Relaxed point defects in CaF2 (Pnma)

Each is one defect in a periodic cell, named by the atoms that it adds and removes. Nearby atoms may have rearranged, and its site needn't be the most stable one. Unless it was free, the lattice is the bulk crystal's, which may come from another functional.

One interstitial P atom (Ca24F48P, atomic moments summing to 0.5 μB), loosely relaxed in r2SCAN:
73
Lattice="5.9267 3.5631 6.9722 5.9267 -3.5631 -6.9722 0 7.1261 -6.9722" pbc="T T T"
F 6.056 2.53 -11.616
Ca 4.325 4.15 -11.299
F 8.143 4.583 -10.756
Ca 7.391 2.686 -9.686
F 5.855 0.914 -9.287
F 5.664 4.263 -9.207
F 2.882 4.354 -8.119
F 8.812 4.544 -8.065
Ca 4.519 2.672 -7.77
Ca 4.496 6.133 -7.829
Ca 10.515 6.093 -7.747
F 0.946 6.06 -7.581
F 6.821 -0.88 -7.485
F 6.903 2.701 -7.464
F 6.756 6.194 -7.38
F 5.196 1.022 -6.444
F 5.111 4.425 -6.427
Ca 7.546 0.944 -6.192
Ca 1.534 4.37 -6.154
Ca 7.43 4.435 -6.12
F 3.134 2.656 -5.788
F 9.099 2.717 -5.779
F 3.111 6.196 -5.821
F 9.076 6.197 -5.785
F 4.925 -0.888 -5.166
P 6.486 -1.317 -4.592
F 6.066 6.235 -4.62
F 6.102 2.729 -4.55
Ca 10.401 4.35 -4.252
Ca 4.465 4.51 -4.257
Ca 4.453 8.028 -4.277
Ca 4.453 1.06 -4.164
F 2.171 0.905 -4.018
F 8.073 4.428 -3.957
F 2.152 4.461 -3.978
F 8.016 7.939 -3.999
F 8.209 0.976 -3.939
F 3.817 -0.972 -2.997
F 9.704 6.088 -2.953
F 3.785 6.264 -2.973
F 9.851 2.649 -2.865
F 3.821 2.773 -2.931
Ca 1.509 2.69 -2.694
Ca 7.418 6.206 -2.654
Ca 7.478 2.706 -2.64
Ca 7.741 -0.7 -2.347
F 5.838 0.929 -2.264
F 5.798 4.518 -2.303
F 5.787 7.953 -2.329
F 2.919 0.869 -1.313
F 8.738 0.893 -1.109
F 8.766 4.418 -1.123
F 2.898 4.46 -1.123
Ca 4.467 2.666 -0.765
Ca 4.481 6.212 -0.804
Ca 10.386 2.686 -0.64
F 6.697 2.683 -0.528
F 6.792 6.211 -0.489
F 11.047 0.731 0.362
Ca 1.607 0.717 0.497
F 5.027 0.824 0.484
F 5.081 4.462 0.543
F 5.145 7.941 0.534
Ca 7.3 0.899 0.808
Ca 7.404 4.443 0.779
F 8.722 2.618 1.003
F 3.175 2.609 1.162
F 6.09 2.62 2.287
F 6.119 6.219 2.344
Ca 4.554 4.475 2.746
F 3.994 2.72 4.035
Ca 7.476 2.652 4.178
F 5.967 4.417 4.62

One interstitial P atom (Ca24F48P, charge +2, atomic moments summing to 0.6 μB), loosely relaxed in r2SCAN:
73
Lattice="5.9267 3.5631 6.9722 5.9267 -3.5631 -6.9722 0 7.1261 -6.9722" pbc="T T T"
F 6.042 2.807 -11.606
Ca 4.245 4.38 -11.23
Ca 7.479 2.647 -9.672
F 5.9 4.41 -9.445
F 5.793 0.901 -9.287
Ca 4.857 5.804 -8.164
F 2.93 4.4 -8.076
F 8.824 4.518 -8.135
Ca 4.454 2.543 -7.709
Ca 10.427 6.259 -7.742
F 6.777 -0.921 -7.465
F 6.794 2.697 -7.515
F 6.888 6.227 -7.445
F 0.996 6.371 -7.4
F 5.175 4.371 -6.485
F 5.108 0.809 -6.433
Ca 7.435 0.957 -6.231
Ca 1.488 4.353 -6.197
Ca 7.471 4.429 -6.169
F 3.106 2.601 -5.813
F 9.058 2.712 -5.817
Ca 6.883 -2.362 -5.741
F 3.374 6.032 -5.655
F 9.049 6.237 -5.746
F 6.063 6.313 -4.684
F 6.08 2.618 -4.64
F 5.955 -0.871 -4.459
Ca 4.397 0.902 -4.263
Ca 4.522 4.424 -4.281
Ca 10.369 4.468 -4.263
Ca 4.528 8.018 -4.116
F 2.045 0.898 -4
F 8.063 0.875 -4.036
F 8.025 4.432 -3.981
F 2.129 4.483 -4.035
F 2.241 8.037 -3.947
F 7.95 7.975 -3.948
F 3.685 -0.919 -3.019
F 3.806 2.716 -3.028
F 9.742 2.673 -3.008
F 3.899 6.211 -2.948
F 9.725 6.207 -2.923
Ca 7.599 -0.828 -2.657
Ca 7.428 2.618 -2.704
Ca 1.446 2.724 -2.744
Ca 7.418 6.167 -2.681
F 5.795 0.752 -2.316
F 5.818 4.387 -2.31
F 5.809 8.075 -2.204
F 2.955 1.122 -1.402
F 8.724 0.879 -1.218
F 8.735 4.38 -1.158
F 2.833 4.538 -1.19
Ca 4.489 2.928 -0.885
Ca 10.354 2.681 -0.84
Ca 4.471 6.331 -0.75
F 6.692 2.571 -0.492
F 6.789 6.209 -0.522
P 3.036 0.189 0.073
F 4.665 0.706 0.298
F 10.779 0.933 0.517
F 5.121 4.533 0.508
F 5.142 8.091 0.528
Ca 7.45 0.878 0.798
Ca 7.413 4.402 0.761
F 3.125 2.78 1.087
F 8.956 2.652 1.163
F 6.037 2.543 2.211
F 6.057 6.299 2.31
Ca 4.445 4.498 2.66
F 3.921 2.722 3.994
Ca 7.321 2.675 4.2
F 5.8 4.452 4.64

One interstitial P atom (Ca24F48P, charge +4, atomic moments summing to 0.7 μB), loosely relaxed in r2SCAN:
73
Lattice="5.9267 3.5631 6.9722 5.9267 -3.5631 -6.9722 0 7.1261 -6.9722" pbc="T T T"
F 6.011 2.963 -11.544
Ca 4.182 4.412 -11.102
Ca 7.444 2.7 -9.626
F 5.941 4.551 -9.414
F 5.819 0.973 -9.34
F 8.678 4.511 -8.205
F 2.872 4.395 -8.131
Ca 4.73 5.865 -8.081
Ca 10.3 6.206 -7.791
Ca 4.41 2.55 -7.659
F 6.726 -0.934 -7.562
F 6.713 2.746 -7.516
F 6.765 6.342 -7.398
F 1.079 6.412 -7.28
F 5.097 0.792 -6.463
F 5.044 4.394 -6.458
Ca 7.353 1.014 -6.281
Ca 1.414 4.325 -6.304
Ca 7.366 4.476 -6.121
F 3.448 6.331 -6.147
Ca 6.517 -2.525 -6.037
F 3.04 2.582 -5.779
F 8.937 2.751 -5.832
F 8.974 6.163 -5.723
F 6.053 2.591 -4.684
F 2.817 7.96 -4.665
F 6.015 -0.972 -4.554
F 6.074 6.108 -4.62
Ca 4.348 0.89 -4.323
Ca 4.477 4.41 -4.27
Ca 10.325 4.491 -4.267
F 8.139 0.753 -4.174
F 2.155 4.67 -4.177
F 8.048 4.395 -3.957
F 7.779 7.966 -3.895
F 2.004 0.959 -3.809
Ca 5.088 7.956 -3.805
F 3.696 -0.869 -2.995
F 3.717 2.679 -3.027
F 9.76 2.685 -3.017
F 9.745 6.215 -2.887
F 3.903 6.284 -2.921
Ca 7.457 2.554 -2.81
Ca 1.437 2.895 -2.809
Ca 7.488 -0.791 -2.655
Ca 7.502 6.038 -2.574
F 5.786 0.859 -2.376
F 5.841 4.333 -2.388
F 5.913 8.171 -1.864
F 8.656 0.856 -1.387
F 2.789 4.509 -1.243
Ca 4.679 2.961 -1.084
F 8.695 4.441 -1.135
F 3.402 0.79 -0.955
Ca 10.261 2.743 -0.864
Ca 4.37 6.303 -0.642
F 6.779 2.587 -0.476
F 6.658 6.098 -0.484
F 10.375 0.93 0.522
F 4.93 4.405 0.581
F 5.078 8.117 0.567
P 3.204 0.81 0.685
Ca 7.665 0.917 0.741
F 3.042 2.467 0.684
F 4.784 1.031 0.851
Ca 7.319 4.415 0.904
F 8.944 2.801 1.267
F 6.047 6.274 2.29
F 6.103 2.738 2.392
Ca 4.522 4.467 2.822
F 3.82 2.532 3.908
Ca 7.398 2.734 4.39
F 5.647 4.302 4.856

One interstitial Al atom (AlCa24F48, charge +3), loosely relaxed in r2SCAN:
73
Lattice="5.9267 3.5631 6.9722 5.9267 -3.5631 -6.9722 0 7.1261 -6.9722" pbc="T T T"
F 5.94 2.937 -11.614
Ca 4.025 4.282 -11.272
Ca 7.484 2.765 -9.735
F 6.032 4.615 -9.613
F 5.839 1.048 -9.402
F 2.812 4.431 -8.209
F 8.741 4.485 -8.188
Ca 4.74 5.764 -8.143
Ca 10.263 6.219 -7.81
Ca 4.451 2.49 -7.734
F 6.52 -0.891 -7.571
F 6.808 2.68 -7.584
F 6.782 6.251 -7.47
F 1.569 6.814 -6.991
F 5.192 4.238 -6.568
F 5.019 0.813 -6.445
Ca 7.359 0.975 -6.251
Ca 1.507 4.389 -6.288
Ca 7.419 4.439 -6.159
F 3.615 5.93 -6.062
Ca 6.604 -2.271 -5.782
F 3.052 2.631 -5.832
F 9.002 2.778 -5.819
F 8.929 6.246 -5.772
F 6.098 2.604 -4.689
F 2.597 7.708 -4.673
F 6.148 -0.591 -4.578
F 6.094 6.106 -4.615
Ca 4.386 0.939 -4.263
Ca 4.492 4.428 -4.338
Ca 10.377 4.462 -4.294
F 8.224 0.869 -4.145
F 2.138 4.617 -4.13
F 8.082 4.412 -3.974
F 7.722 7.944 -3.897
Ca 4.94 7.984 -3.883
F 2.06 0.969 -3.842
F 3.798 -0.985 -3.157
F 3.739 2.722 -3.03
F 9.816 2.691 -2.962
F 3.945 6.245 -2.891
F 9.698 6.195 -2.912
Ca 7.456 2.618 -2.781
Ca 7.495 -0.69 -2.674
Ca 1.456 2.893 -2.722
Ca 7.432 6.041 -2.585
F 5.843 0.943 -2.357
F 5.812 4.309 -2.352
F 5.911 8.315 -1.91
F 8.639 0.865 -1.302
F 3.471 0.569 -1.175
F 2.803 4.428 -1.182
F 8.667 4.444 -1.145
Ca 4.588 2.793 -0.988
Ca 10.153 2.692 -0.779
Ca 4.39 6.244 -0.649
F 6.778 2.647 -0.493
F 6.671 6.154 -0.467
F 10.579 0.893 0.49
F 5.146 8.158 0.533
Al 3.175 0.454 0.571
F 2.751 2.202 0.555
F 4.933 4.363 0.591
Ca 7.351 0.89 0.764
F 4.891 0.957 0.785
Ca 7.326 4.423 0.896
F 8.878 2.644 1.224
F 6.07 6.246 2.32
F 6.134 2.742 2.397
Ca 4.571 4.458 2.835
F 3.754 2.555 3.878
Ca 7.496 2.74 4.38
F 5.713 4.166 4.852

One interstitial Al atom (AlCa24F48, charge +1), loosely relaxed in r2SCAN:
73
Lattice="5.9267 3.5631 6.9722 5.9267 -3.5631 -6.9722 0 7.1261 -6.9722" pbc="T T T"
F 5.91 2.669 -11.373
Ca 4.19 4.481 -11.042
F 7.965 4.352 -10.658
Ca 7.452 2.511 -9.575
F 5.762 0.8 -9.183
F 5.628 4.485 -9.189
F 2.842 4.419 -8.182
F 8.812 4.491 -8.066
Ca 4.478 2.595 -7.768
Ca 4.519 6.03 -7.778
Ca 10.329 6.261 -7.745
F 6.803 2.669 -7.482
F 0.859 6.35 -7.364
F 6.74 6.262 -7.439
F 6.761 -1.066 -7.299
F 5.199 4.332 -6.5
F 5.089 0.824 -6.447
Ca 7.381 0.911 -6.251
Ca 1.524 4.411 -6.249
Ca 7.447 4.441 -6.179
F 3.125 2.655 -5.862
F 9.065 2.637 -5.824
F 3.282 5.855 -5.821
F 8.913 6.228 -5.783
Ca 6.75 -2.839 -5.627
F 6.15 2.582 -4.716
F 6.012 6.298 -4.672
F 5.911 -1.025 -4.476
Ca 4.423 4.46 -4.418
Ca 4.412 0.864 -4.279
Ca 10.388 4.405 -4.219
F 8.081 0.74 -4.11
F 2.046 0.893 -3.965
F 2.029 4.434 -4.031
F 8.085 4.404 -4.017
Ca 4.435 7.91 -4.011
F 7.905 8.025 -3.934
F 3.822 2.74 -3.192
F 9.77 2.589 -3.004
F 3.668 -0.802 -2.867
F 3.87 6.109 -2.875
F 9.668 6.176 -2.945
Ca 7.53 2.556 -2.826
Ca 1.492 2.674 -2.651
Ca 7.408 6.165 -2.734
Ca 7.42 -0.867 -2.626
F 5.909 4.392 -2.509
F 5.838 0.969 -2.405
F 5.74 8.05 -2.146
F 3.083 1.332 -1.315
F 2.721 4.433 -1.31
F 8.686 0.841 -1.227
Ca 4.784 3.017 -1.208
F 8.828 4.418 -1.169
Ca 10.365 2.644 -0.792
Ca 4.496 6.38 -0.699
F 6.913 2.699 -0.581
F 6.828 6.244 -0.573
F 4.986 1.054 0.303
F 5.284 4.578 0.391
Al 3.201 1.439 0.452
F 10.634 0.877 0.615
F 5.124 8.108 0.586
F 3.447 3.165 0.745
Ca 7.39 0.925 0.787
Ca 7.504 4.48 0.763
F 8.977 2.714 1.235
F 5.981 2.57 2.332
F 6.049 6.232 2.351
Ca 4.509 4.434 2.612
F 3.812 2.675 3.985
Ca 7.287 2.687 4.305
F 5.758 4.436 4.679

One interstitial Al atom (AlCa24F48, charge -1), loosely relaxed in r2SCAN:
73
Lattice="5.9267 3.5631 6.9722 5.9267 -3.5631 -6.9722 0 7.1261 -6.9722" pbc="T T T"
F 6.034 2.572 -11.713
Ca 4.378 4.224 -11.32
Ca 7.382 2.575 -9.747
F 5.768 0.847 -9.368
Ca 7.963 5.875 -9.374
F 5.665 4.117 -9.292
F 2.81 4.464 -8.281
F 8.898 4.38 -8.012
Ca 4.44 2.75 -7.901
Ca 4.49 6.221 -7.945
Ca 10.547 6.22 -7.693
F 6.804 -0.88 -7.509
F 6.812 2.721 -7.539
F 0.921 6.245 -7.54
F 6.889 6.128 -7.361
F 4.951 1.031 -6.7
F 5.034 4.486 -6.577
Ca 7.346 0.982 -6.269
Ca 1.508 4.46 -6.3
Ca 7.354 4.39 -6.118
F 3.059 2.741 -5.915
F 3.158 6.167 -5.892
F 9.138 6.157 -5.798
F 9.046 2.607 -5.749
F 6.055 2.901 -4.805
F 6.083 6.154 -4.689
Al 6.127 -0.648 -4.354
Ca 4.211 1.312 -4.439
Ca 4.379 4.551 -4.377
Ca 4.612 7.939 -4.36
Ca 10.347 4.344 -4.334
F 1.998 0.913 -4.091
F 1.995 4.472 -4.128
F 7.988 7.923 -4.075
F 8.061 4.401 -4.011
F 2.423 7.814 -3.963
F 8.042 0.654 -3.913
F 3.742 -0.926 -3.225
F 9.67 6.095 -3.051
F 9.71 2.574 -2.986
F 3.506 2.959 -3.035
F 3.87 6.185 -2.972
Ca 1.342 2.65 -2.762
Ca 7.368 2.636 -2.79
Ca 7.41 6.159 -2.717
F 6.022 -0.45 -2.565
F 5.408 1.719 -2.502
F 5.786 4.496 -2.362
F 5.89 7.927 -2.352
F 2.852 0.86 -1.267
F 8.676 4.434 -1.259
F 8.839 0.693 -1.166
F 2.82 4.552 -1.14
Ca 4.372 2.706 -0.868
Ca 10.373 2.686 -0.796
Ca 4.492 6.17 -0.813
F 6.8 2.612 -0.583
F 6.798 6.205 -0.527
F 5.114 0.835 0.381
F 11.032 0.897 0.455
F 5.101 4.411 0.464
F 5.147 7.945 0.469
Ca 7.428 0.874 0.709
Ca 7.382 4.379 0.674
Ca 1.565 0.865 0.828
F 8.935 2.637 1.002
F 3.184 2.639 1.152
F 6.124 2.61 2.21
F 5.957 6.167 2.3
Ca 4.42 4.379 2.64
F 4.137 2.566 3.995
Ca 7.441 2.64 4.178
F 5.809 4.434 4.603

One interstitial Al atom (AlCa24F48, charge -3), loosely relaxed in r2SCAN:
73
Lattice="5.9267 3.5631 6.9722 5.9267 -3.5631 -6.9722 0 7.1261 -6.9722" pbc="T T T"
F 6.017 2.691 -11.505
Ca 4.322 4.42 -11.262
F 7.988 4.191 -10.793
Ca 7.33 2.429 -9.546
F 5.819 4.281 -9.253
F 5.565 0.978 -9.171
F 2.833 4.493 -8.079
F 8.778 4.504 -8.105
Ca 4.539 2.763 -7.787
Ca 10.375 6.244 -7.836
Ca 4.273 6.383 -7.584
F 6.359 -1.143 -7.507
F 0.863 6.168 -7.452
F 6.618 6.327 -7.429
F 6.835 2.651 -7.335
F 4.951 0.864 -6.457
F 5.11 4.488 -6.485
Ca 7.223 0.575 -6.248
Ca 1.484 4.436 -6.102
Ca 7.344 4.578 -6.103
F 3.183 2.778 -5.828
F 8.87 6.304 -5.783
F 9.133 3.41 -5.644
F 3.115 5.761 -5.463
F 6.109 -1.113 -4.708
F 6.051 2.608 -4.706
F 5.961 5.983 -4.417
Ca 4.393 4.248 -4.347
F 8.136 0.734 -4.163
Ca 4.484 0.766 -4.23
Ca 10.318 4.474 -4.142
F 2.273 1.007 -4.041
F 1.941 4.234 -3.922
F 7.896 7.93 -3.939
F 8.009 4.439 -3.839
Ca 4.284 7.506 -3.803
F 3.867 2.574 -3.029
F 9.676 6.307 -2.974
F 3.878 -0.977 -2.909
F 9.729 2.575 -2.942
Ca 7.416 2.464 -2.84
F 6.059 0.665 -2.712
Ca 1.265 2.414 -2.666
Ca 7.464 -1.04 -2.641
Ca 7.426 6.149 -2.592
F 5.954 4.238 -2.359
F 3.794 5.705 -2.45
F 5.737 7.9 -2.119
F 2.443 0.725 -1.505
F 2.074 4.072 -1.446
F 8.735 0.622 -1.328
F 8.857 4.727 -1.164
Ca 4.202 3.51 -1.076
F 5.129 1.533 -0.672
Ca 10.041 2.615 -0.715
F 7.57 2.684 -0.58
F 6.853 6.333 -0.442
Ca 4.536 6.494 -0.391
F 5.56 4.522 0.344
F 3.271 4.912 0.414
F 10.808 0.778 0.505
F 5.178 8.277 0.657
Ca 7.662 4.495 0.784
Ca 1.286 0.759 0.893
Ca 7.027 1.046 0.889
Al 4.025 1.703 0.919
F 9.222 2.644 1.426
F 6.629 2.978 2.174
F 5.924 6.221 2.307
Ca 4.504 4.179 2.446
F 3.808 2.47 3.95
Ca 7.466 2.636 4.265
F 5.705 4.155 4.521

One interstitial Al atom (AlCa24F48, charge -2, atomic moments summing to 0.4 μB), loosely relaxed in r2SCAN:
73
Lattice="5.9267 3.5631 6.9722 5.9267 -3.5631 -6.9722 0 7.1261 -6.9722" pbc="T T T"
F 6.008 2.505 -11.706
Ca 4.264 4.225 -11.342
Ca 7.366 2.637 -9.742
F 5.807 0.902 -9.351
F 5.612 4.075 -9.284
F 2.751 4.324 -8.211
F 8.852 4.431 -8.137
Ca 4.491 6.179 -7.991
Ca 4.437 2.737 -7.901
Ca 10.475 6.176 -7.738
F 6.821 -0.864 -7.495
F 6.85 2.693 -7.517
F 6.863 6.127 -7.491
F 0.898 6.207 -7.55
F 4.938 1.095 -6.646
F 5.056 4.464 -6.581
Ca 7.438 0.972 -6.161
Ca 1.476 4.438 -6.248
Ca 7.361 4.411 -6.167
F 3.153 6.119 -5.925
F 3.062 2.734 -5.842
F 9.095 2.708 -5.778
F 9.058 6.162 -5.849
F 6.09 2.876 -4.781
F 6.068 6.121 -4.718
Al 6.016 -0.894 -4.596
Ca 4.389 4.508 -4.384
Ca 4.619 7.946 -4.382
Ca 4.302 1.231 -4.349
Ca 10.359 4.362 -4.321
F 2.036 0.921 -4.054
F 2.041 4.491 -4.076
F 7.859 7.898 -4.103
F 8.061 4.423 -4.028
F 2.466 7.804 -3.987
F 8.223 0.927 -3.895
F 3.522 -1.043 -3.043
F 3.577 2.927 -3.003
F 9.629 6.077 -3.041
F 3.881 6.161 -2.99
F 9.829 2.667 -2.9
F 5.865 -0.57 -2.765
Ca 1.397 2.69 -2.722
Ca 7.441 2.714 -2.713
Ca 7.388 6.165 -2.691
Ca 7.912 -1.095 -2.606
F 5.541 1.682 -2.45
F 5.797 4.505 -2.351
F 5.828 7.909 -2.339
F 8.809 0.75 -1.206
F 2.876 0.929 -1.232
F 8.656 4.438 -1.229
F 2.862 4.51 -1.101
Ca 4.439 2.705 -0.857
Ca 4.462 6.196 -0.832
Ca 10.414 2.702 -0.645
F 6.771 2.66 -0.53
F 6.763 6.201 -0.503
F 5.126 0.788 0.37
F 11.009 0.795 0.394
F 5.107 4.468 0.477
F 5.108 7.956 0.456
Ca 7.4 0.842 0.646
Ca 7.394 4.405 0.725
Ca 1.619 0.845 0.799
F 8.822 2.589 0.993
F 3.342 2.621 1.188
F 6.108 2.662 2.193
F 6.034 6.227 2.296
Ca 4.499 4.455 2.662
F 4.162 2.609 3.96
Ca 7.323 2.639 4.169
F 5.857 4.456 4.591

One interstitial Al atom (AlCa24F48, atomic moments summing to 0.4 μB), loosely relaxed in r2SCAN:
73
Lattice="5.9267 3.5631 6.9722 5.9267 -3.5631 -6.9722 0 7.1261 -6.9722" pbc="T T T"
F 6.054 2.631 -11.765
Ca 4.353 4.276 -11.311
F 8.183 4.52 -10.834
Ca 7.348 2.614 -9.816
F 5.753 0.845 -9.377
F 5.603 4 -9.38
Ca 8.085 6.029 -9.11
F 2.834 4.48 -8.267
Ca 4.489 6.271 -7.969
Ca 4.426 2.705 -7.907
F 8.938 4.418 -7.9
F 6.824 -0.882 -7.581
F 6.827 2.755 -7.58
Ca 10.618 6.211 -7.597
F 0.972 6.235 -7.546
F 6.822 6.205 -7.312
F 5.033 0.977 -6.649
F 4.997 4.492 -6.582
Ca 7.398 0.971 -6.433
Ca 1.545 4.436 -6.309
Ca 7.303 4.402 -6.109
F 3.068 2.677 -5.912
F 9.149 6.185 -5.779
F 3.138 6.264 -5.809
F 9.007 2.535 -5.748
F 6.014 2.86 -4.769
F 6.04 6.18 -4.669
Al 6.376 -0.597 -4.383
Ca 4.202 1.189 -4.431
Ca 4.365 4.545 -4.362
Ca 10.326 4.353 -4.337
Ca 4.518 7.958 -4.346
F 1.973 0.902 -4.109
F 2.02 4.455 -4.129
F 8.026 4.389 -4.02
F 7.991 7.952 -4.048
F 7.951 0.509 -3.852
F 3.719 -0.862 -3.222
F 3.598 2.862 -3.08
F 9.627 6.088 -3.073
F 9.632 2.527 -3.016
F 3.774 6.258 -3.006
Ca 1.383 2.659 -2.812
Ca 7.31 2.652 -2.8
F 6.07 -0.834 -2.687
Ca 7.396 6.171 -2.745
F 5.478 1.415 -2.435
F 5.735 4.478 -2.364
F 5.853 7.908 -2.341
F 2.847 0.883 -1.26
F 8.719 4.41 -1.252
F 2.853 4.53 -1.235
F 8.878 0.741 -1.065
Ca 4.416 2.694 -0.916
Ca 10.381 2.671 -0.835
Ca 4.505 6.198 -0.846
F 6.805 2.625 -0.599
F 6.817 6.2 -0.555
F 5.062 0.88 0.408
F 5.099 4.418 0.435
F 11.072 0.928 0.467
F 5.188 7.917 0.498
Ca 1.573 0.889 0.731
Ca 7.388 4.398 0.657
Ca 7.375 0.94 0.776
F 8.977 2.677 1.039
F 3.151 2.715 1.117
F 6.101 2.593 2.199
F 5.941 6.167 2.307
Ca 4.449 4.393 2.617
F 4.184 2.612 4.045
Ca 7.411 2.653 4.167
F 5.82 4.467 4.612

One interstitial Al atom (AlCa24F48, charge +2, atomic moments summing to 0.5 μB), loosely relaxed in r2SCAN:
73
Lattice="5.9267 3.5631 6.9722 5.9267 -3.5631 -6.9722 0 7.1261 -6.9722" pbc="T T T"
F 5.909 2.768 -11.482
Ca 4.146 4.414 -11.117
Ca 7.452 2.687 -9.64
F 5.793 0.884 -9.255
F 5.803 4.485 -9.334
F 2.86 4.462 -8.148
F 8.765 4.473 -8.147
Ca 4.695 5.982 -8.021
Ca 4.453 2.591 -7.716
Ca 10.322 6.226 -7.739
F 6.781 2.688 -7.497
F 6.831 6.239 -7.455
F 6.759 -1.013 -7.392
F 0.828 6.403 -7.339
F 5.103 0.827 -6.455
F 5.125 4.402 -6.495
Ca 7.405 0.912 -6.271
Ca 1.479 4.429 -6.279
Ca 7.418 4.433 -6.144
F 3.334 6.261 -6.052
F 3.099 2.668 -5.818
F 9.015 2.677 -5.824
Ca 6.64 -2.637 -5.731
F 8.962 6.201 -5.737
F 6.071 2.619 -4.665
F 6.036 6.201 -4.601
F 5.93 -0.941 -4.504
Ca 4.393 0.883 -4.289
Ca 4.46 4.438 -4.33
Ca 10.358 4.463 -4.246
F 8.098 0.771 -4.128
F 2.11 4.582 -4.101
F 8.049 4.398 -3.974
F 2.245 8.012 -4.005
Ca 4.695 7.994 -3.952
F 2.061 0.933 -3.925
F 7.841 7.993 -3.929
F 3.761 2.715 -3.068
F 3.689 -0.888 -3.003
F 9.742 2.658 -3.008
F 3.879 6.197 -2.919
F 9.682 6.197 -2.905
Ca 7.467 2.556 -2.781
Ca 7.513 -0.872 -2.687
Ca 1.449 2.764 -2.721
Ca 7.419 6.115 -2.655
F 5.835 4.37 -2.385
F 5.809 0.856 -2.342
F 5.818 8.085 -2.069
F 8.658 0.869 -1.292
F 3.236 0.907 -1.242
F 2.81 4.459 -1.216
Ca 4.677 2.949 -1.071
F 8.757 4.446 -1.137
Ca 10.323 2.708 -0.838
Ca 4.443 6.313 -0.7
F 6.818 2.658 -0.526
F 6.76 6.204 -0.505
Al 3.21 0.896 0.494
F 10.53 0.92 0.539
F 5.108 4.494 0.493
F 4.99 0.895 0.558
F 5.095 8.083 0.559
Ca 7.468 0.909 0.757
Ca 7.417 4.459 0.823
F 3.313 2.653 0.893
F 8.941 2.735 1.211
F 6.059 6.278 2.326
F 6.047 2.672 2.36
Ca 4.506 4.479 2.702
F 3.875 2.688 4
Ca 7.354 2.732 4.339
F 5.777 4.494 4.682

One interstitial Co atom (Ca24CoF48, charge +3), loosely relaxed in r2SCAN:
73
Lattice="5.9267 3.5631 6.9722 5.9267 -3.5631 -6.9722 0 7.1261 -6.9722" pbc="T T T"
F 6.001 2.699 -11.564
Ca 4.116 4.284 -11.283
F 8.18 4.506 -10.798
Ca 7.5 2.662 -9.647
F 5.883 4.389 -9.602
F 5.749 0.931 -9.223
Ca 5.03 5.954 -8.378
F 8.858 4.468 -8.124
F 2.933 5.422 -7.796
Ca 10.38 6.226 -7.78
Ca 4.51 2.527 -7.718
F 6.796 2.717 -7.514
F 7.014 6.202 -7.52
F 6.73 -0.955 -7.351
F 1.154 6.716 -7.152
Co 2.96 7.113 -6.982
F 5.107 4.482 -6.621
F 5.014 0.815 -6.444
Ca 7.305 0.982 -6.198
Ca 7.449 4.432 -6.162
Ca 1.392 4.38 -6.009
F 3.105 2.768 -5.892
F 9.047 2.739 -5.8
F 9.021 6.225 -5.711
Ca 6.82 -2.424 -5.557
F 3.043 6.216 -5.419
F 6.099 2.624 -4.732
F 6.015 6.216 -4.704
F 6.113 -0.659 -4.524
Ca 4.367 0.904 -4.297
Ca 4.462 4.405 -4.35
F 8.252 0.829 -4.171
Ca 10.323 4.501 -4.208
F 1.996 0.945 -4.104
Ca 4.517 7.939 -4.14
F 8.027 4.431 -3.979
F 2.132 4.442 -3.909
F 7.85 7.94 -3.93
F 3.733 -0.974 -3.193
F 3.791 2.677 -3.057
F 9.768 2.679 -2.989
F 3.948 6.154 -2.874
Ca 7.465 2.599 -2.767
F 9.561 6.323 -2.78
Ca 7.709 -0.758 -2.704
Ca 7.255 6.097 -2.725
Ca 1.456 2.703 -2.632
F 5.845 0.824 -2.388
F 5.81 4.293 -2.332
F 5.852 8.183 -2.155
F 2.885 0.87 -1.581
F 8.751 0.868 -1.274
F 8.719 4.369 -1.182
F 2.814 4.343 -1.063
Ca 4.524 2.725 -0.959
Ca 10.328 2.656 -0.813
Ca 4.446 6.273 -0.664
F 6.72 2.533 -0.547
F 6.808 6.276 -0.514
F 4.77 0.391 0.173
F 10.771 0.88 0.53
F 5.049 4.385 0.516
F 5.125 8.126 0.537
Ca 7.402 4.377 0.669
Ca 7.381 0.856 0.786
F 2.977 1.682 0.785
F 8.907 2.595 1.133
F 6.014 2.487 2.147
F 6.047 6.372 2.328
Ca 4.606 4.568 2.728
F 3.996 2.718 3.918
Ca 7.364 2.724 4.132
F 5.848 4.432 4.689
